Relaxed surfaces of YAu2Cu3 (R3m)

Miller indices refer to the conventional cell with roughly a = 5.1 Å, c = 12.8 Å. A slab's termination, or an adsorbate's site, needn't be the most stable one. Unless it was free, the lattice is the bulk crystal's, which may come from another functional.

A (10-11) slab (8 Au, 12 Cu and 4 Y atoms), relaxed in r2SCAN with the first 8 atoms held:
24
Lattice="5.0973 0 0 -2.5487 4.4889 0 0 0 30.3671" pbc="T T F"
Cu 0 1.476 12.276
Y 0 4.437 12.817
Cu 1.283 2.205 14.376
Cu 3.814 2.205 14.376
Au 2.549 4.441 14.374
Au 0 4.268 15.991
Cu 2.549 2.924 16.447
Y 0 1.395 16.988
Au 0 1.229 7.858
Cu 2.549 0.154 8.112
Y 2.549 2.94 8.634
Au 0 2.999 10.178
Cu 1.269 0.741 10.254
Cu 3.828 0.741 10.254
Au 2.549 2.845 11.757
Au 2.549 1.388 18.534
Cu -1.259 3.632 18.558
Cu 1.259 3.632 18.558
Au 0 1.244 20.095
Cu 0 4.359 20.623
Y 2.549 2.836 21.131
Cu 1.265 0.612 22.628
Cu 3.833 0.612 22.628
Au 0 2.843 22.76

A (10-11) slab (8 Au, 12 Cu and 4 Y atoms), relaxed in r2SCAN with the first 8 atoms held:
24
Lattice="5.0973 0 0 -2.5487 4.4889 0 0 0 30.4259" pbc="T T F"
Au 2.549 2.821 13.438
Cu 0 1.476 13.894
Y 0 4.437 14.435
Cu 1.283 2.205 15.994
Cu 3.814 2.205 15.994
Au 2.549 4.441 15.991
Au 0 4.268 17.608
Cu 2.549 2.924 18.064
Au 2.549 1.686 7.697
Cu -1.281 3.899 7.773
Cu 1.281 3.899 7.773
Au 0 1.427 9.223
Cu 2.549 0.082 9.748
Y 2.549 3.02 10.288
Cu 1.264 0.785 11.833
Cu 3.834 0.785 11.833
Au 0 3.024 11.827
Y 0 1.39 18.595
Cu -1.276 3.634 20.148
Cu 1.276 3.634 20.148
Au 2.549 1.371 20.163
Au 0 1.294 21.884
Cu 0 4.221 22.19
Y 2.549 2.813 22.664

A (0001) slab (8 Au, 12 Cu and 4 Y atoms), relaxed in r2SCAN with the first 12 atoms held:
24
Lattice="5.0973 0 0 -2.5487 4.4144 0 0 0 30.8437" pbc="T T F"
Au 0 2.943 11.891
Au 0 0 12.584
Y 2.549 1.471 13.091
Cu 0 1.482 14.712
Cu -1.265 3.674 14.712
Cu 1.265 3.674 14.712
Au 2.549 1.471 16.132
Au 0 2.943 16.825
Y 0 0 17.331
Cu 2.549 0.01 18.953
Cu 1.283 2.202 18.953
Cu 3.814 2.202 18.953
Au 0 0 8.182
Au 2.549 1.471 8.209
Y 0 2.943 8.855
Cu 1.286 0.742 10.477
Cu 3.812 0.742 10.477
Cu 2.549 2.93 10.477
Au 0 0 20.289
Au 2.549 1.471 21.09
Y 0 2.943 21.543
Cu 1.23 0.71 23.178
Cu 3.867 0.71 23.178
Cu 2.549 2.994 23.178

A (01-12) slab (16 Au, 24 Cu and 8 Y atoms), relaxed in r2SCAN with the first 20 atoms held:
48
Lattice="5.0973 0 0 0 10.324 0 0 0 29.8069" pbc="T T F"
Y 2.549 1.342 12.161
Y 2.549 6.504 12.161
Au 0 0.087 13.082
Cu 0 2.68 13.077
Au 0 5.249 13.082
Cu 0 7.842 13.077
Au 2.549 3.84 13.895
Au 2.549 9.002 13.895
Cu 1.283 1.412 14.903
Cu 3.814 1.412 14.903
Cu 1.283 6.574 14.903
Cu 3.814 6.574 14.903
Y 0 3.987 15.788
Y 0 9.149 15.788
Cu 2.549 0.163 16.704
Au 2.549 2.732 16.709
Cu 2.549 5.325 16.704
Au 2.549 7.894 16.709
Au 0 1.324 17.522
Au 0 6.486 17.522
Cu 1.215 1.178 7.784
Cu 3.882 1.178 7.784
Y 0 3.863 8.633
Y 0 9.005 8.652
Au 2.549 2.678 9.329
Au 2.549 7.719 9.377
Cu 2.549 5.231 9.542
Cu 2.549 10.317 9.462
Au 0 6.373 10.263
Au 0 1.283 10.358
Cu 1.258 3.884 11.275
Cu 3.839 3.884 11.275
Cu 1.265 9.08 11.27
Cu 3.833 9.08 11.27
Cu 1.232 4.082 18.506
Cu 3.865 4.082 18.506
Cu 1.248 9.267 18.51
Cu 3.85 9.267 18.51
Y 2.549 1.474 19.44
Y 2.549 6.632 19.359
Cu 0 2.852 20.34
Cu 0 8.061 20.292
Au 0 0.31 20.433
Au 0 5.387 20.47
Au 2.549 4.066 20.885
Au 2.549 9.059 20.934
Cu 1.343 6.937 21.992
Cu 3.754 6.937 21.992

A (01-15) slab (10 Au, 15 Cu and 5 Y atoms), relaxed in r2SCAN with the first 12 atoms held:
30
Lattice="5.0973 0 0 2.5487 8.4921 0 0 0 25.3535" pbc="T T F"
Y 2.549 0.051 10.66
Cu 1.265 2.768 10.965
Cu 3.832 2.768 10.965
Au 2.549 7.015 10.956
Au 5.097 5.394 11.09
Cu 5.097 0.869 12.059
Y 2.549 4.718 12.864
Au 5.097 3.191 13.16
Cu 3.832 7.436 13.169
Cu 6.363 7.436 13.169
Au 2.549 1.569 13.294
Cu 5.097 5.537 14.264
Cu 5.097 8.472 7.895
Y 5.097 3.891 8.517
Au 2.549 2.373 8.669
Cu 3.844 6.582 8.745
Cu 6.35 6.582 8.745
Au 5.097 0.789 9.037
Cu 2.549 4.704 9.771
Y 5.097 0.868 14.992
Cu 1.288 3.663 15.382
Cu 3.809 3.663 15.382
Au 5.097 7.841 15.42
Au 2.549 6.21 15.474
Cu 2.549 1.796 16.474
Y 5.097 5.572 17.256
Cu 1.216 0.003 17.538
Cu 3.881 0.003 17.538
Au 5.097 2.399 17.467
Au 2.549 4.112 17.654

A (10-14) slab (10 Au, 15 Cu and 5 Y atoms), relaxed in r2SCAN with the first 12 atoms held:
30
Lattice="5.0973 0 0 0 7.2546 0 0 0 26.9154" pbc="T T F"
Cu 0 3.594 11.512
Au 2.549 7.225 11.524
Y 2.549 2.654 12.833
Cu 1.283 5.397 12.811
Cu 3.814 5.397 12.811
Au 0 0.759 12.946
Au 0 3.552 14.104
Cu 2.549 7.175 14.092
Cu 1.265 1.724 15.392
Cu 3.832 1.724 15.392
Y 0 6.236 15.414
Au 2.549 4.341 15.527
Y 2.549 2.795 7.801
Cu 1.296 5.67 7.79
Cu 3.801 5.67 7.79
Au 0 0.797 8.033
Au 0 3.67 8.802
Cu 2.549 0.171 8.859
Cu 1.27 1.871 10.26
Cu 3.827 1.871 10.26
Y 0 6.295 10.333
Au 2.549 4.393 10.414
Cu 0 3.532 16.664
Au 2.549 7.089 16.689
Y 2.549 2.485 17.954
Cu 1.255 5.246 18.053
Cu 3.842 5.246 18.053
Au 0 0.41 18.375
Au 0 3.183 19.213
Cu 2.549 7.038 19.212

A (11-23) slab (10 Au, 15 Cu and 5 Y atoms), relaxed in r2SCAN with the first 11 atoms held:
30
Lattice="5.162 0 0 2.5167 8.4625 0 0 0 25.4912" pbc="T T F"
Cu 3.929 4.961 11.288
Au 3.84 0.393 12.019
Cu 2.68 3.046 12.372
Au 5.249 3.044 12.376
Cu 3.929 7.28 12.388
Y 6.504 5.742 12.637
Cu 1.412 1.104 13.472
Au 3.84 4.999 14.204
Cu 1.412 3.423 14.572
Au 5.249 7.65 14.561
Cu 2.68 7.652 14.557
Au 2.571 2.289 7.994
Au 3.991 8.066 7.977
Cu 5.203 2.252 8.106
Cu 6.242 6.546 8.086
Y 3.759 4.992 8.312
Cu 3.954 0.352 9.02
Au 6.284 4.293 9.738
Cu 3.911 2.698 10.191
Au 2.561 6.886 10.214
Cu 5.161 6.924 10.246
Y 1.333 1.168 10.505
Y 3.959 1.901 14.808
Cu 6.597 5.697 15.743
Au 1.275 1.127 16.401
Cu 5.341 3.759 16.708
Cu 6.698 7.996 16.712
Au 2.749 3.765 16.851
Y 4.019 6.457 16.918
Cu 4.127 1.749 17.582

A (02-21) slab (10 Au, 15 Cu and 5 Y atoms), relaxed in r2SCAN with the first 11 atoms held:
30
Lattice="5.0973 0 0 -2.5487 8.6085 0 0 0 25.3302" pbc="T T F"
Cu 1.283 3.583 10.918
Cu 3.814 3.583 10.918
Cu 2.549 7.89 10.903
Au 2.549 0.679 11.156
Au 2.549 5.54 11.999
Y 0 1.609 12.811
Cu 2.549 3.208 13.078
Cu -1.265 7.51 13.093
Cu 1.265 7.51 13.093
Au 0 4.606 13.331
Au 2.549 0.859 14.174
Au 0 6.259 7.811
Y 2.549 2.356 8.557
Cu 0 3.981 8.798
Cu -1.279 8.226 8.756
Cu 1.279 8.226 8.756
Au 2.549 5.346 8.968
Au 0 1.604 9.704
Y 0 6.296 10.667
Y 2.549 5.581 14.928
Cu 1.244 2.865 15.197
Cu 3.854 2.865 15.197
Cu 0 7.113 15.195
Au 0 0.107 15.731
Au 0 4.821 16.511
Y 2.549 0.878 17.101
Cu 0 2.387 17.269
Cu -1.321 6.872 17.27
Cu 1.321 6.872 17.27
Au 2.549 3.79 17.392

A (11-20) slab (10 Au, 15 Cu and 5 Y atoms), relaxed in r2SCAN with the first 12 atoms held:
30
Lattice="5.162 0 0 0.1285 7.2535 0 0 0 26.778" pbc="T T F"
Au 1.195 0.829 11.482
Au 0.087 3.642 11.482
Cu 2.68 3.638 11.482
Y 3.987 6.349 11.482
Cu 3.929 1.837 12.747
Cu 1.412 5.464 12.765
Cu 0.034 0.011 14.031
Au 2.604 0.016 14.031
Y 1.342 2.722 14.031
Au 3.84 4.456 14.031
Cu 3.929 1.837 15.314
Cu 1.412 5.464 15.296
Cu 4.005 1.987 7.87
Cu 1.132 5.331 7.876
Au 2.773 7.189 8.712
Au 3.929 4.458 8.85
Cu 0.049 0.039 8.961
Y 1.389 2.707 9.023
Cu 1.467 5.502 10.228
Cu 3.903 1.77 10.261
Au 1.227 0.891 16.549
Au 0.108 3.63 16.543
Cu 2.684 3.6 16.551
Y 3.987 6.384 16.556
Cu 3.943 1.854 17.932
Cu 1.408 5.42 17.918
Au 3.88 4.541 18.903
Y 1.373 2.698 19.017
Cu 0.158 7.206 19.033
Au 2.759 7.216 19.154

A (20-25) slab (14 Au, 21 Cu and 7 Y atoms), relaxed in r2SCAN with the first 15 atoms held:
42
Lattice="5.0973 0 0 -2.5487 11.2282 0 0 0 27.0728" pbc="T T F"
Cu 0 2.912 11.907
Cu -1.265 8.536 11.919
Cu 1.265 8.536 11.919
Au 2.549 11.052 12.652
Au 2.549 6.444 12.753
Y 2.549 1.694 12.978
Cu 1.283 4.369 13.586
Cu 3.814 4.369 13.586
Cu 0 9.972 13.575
Au 0 6.884 14.319
Au 0 2.276 14.421
Y 2.549 8.754 14.645
Cu 2.549 5.805 15.242
Cu 1.265 0.201 15.254
Cu 3.832 0.201 15.254
Au 0 1.099 7.958
Y 2.549 3.052 8.137
Cu 2.549 0.251 8.529
Cu -1.287 5.815 8.712
Cu 1.288 5.815 8.712
Au 0 3.663 9.345
Au 0 8.048 9.485
Y 2.548 9.977 9.633
Cu 2.549 7.186 10.205
Cu 1.264 1.523 10.313
Cu 3.832 1.523 10.313
Au 2.548 3.93 11.041
Au -0.001 10.595 11.012
Y 0 5.831 11.379
Au 2.549 2.65 15.955
Au 0 9.3 16.073
Y 0.001 4.605 16.278
Cu 0 1.619 16.892
Cu -1.294 7.218 16.97
Cu 1.294 7.218 16.971
Au 2.55 5.103 17.81
Au 2.548 9.522 17.826
Y 2.549 0.297 17.933
Cu 1.271 2.994 18.503
Cu 3.828 2.994 18.503
Cu 0 8.655 18.527
Au 0.001 0.792 19.316
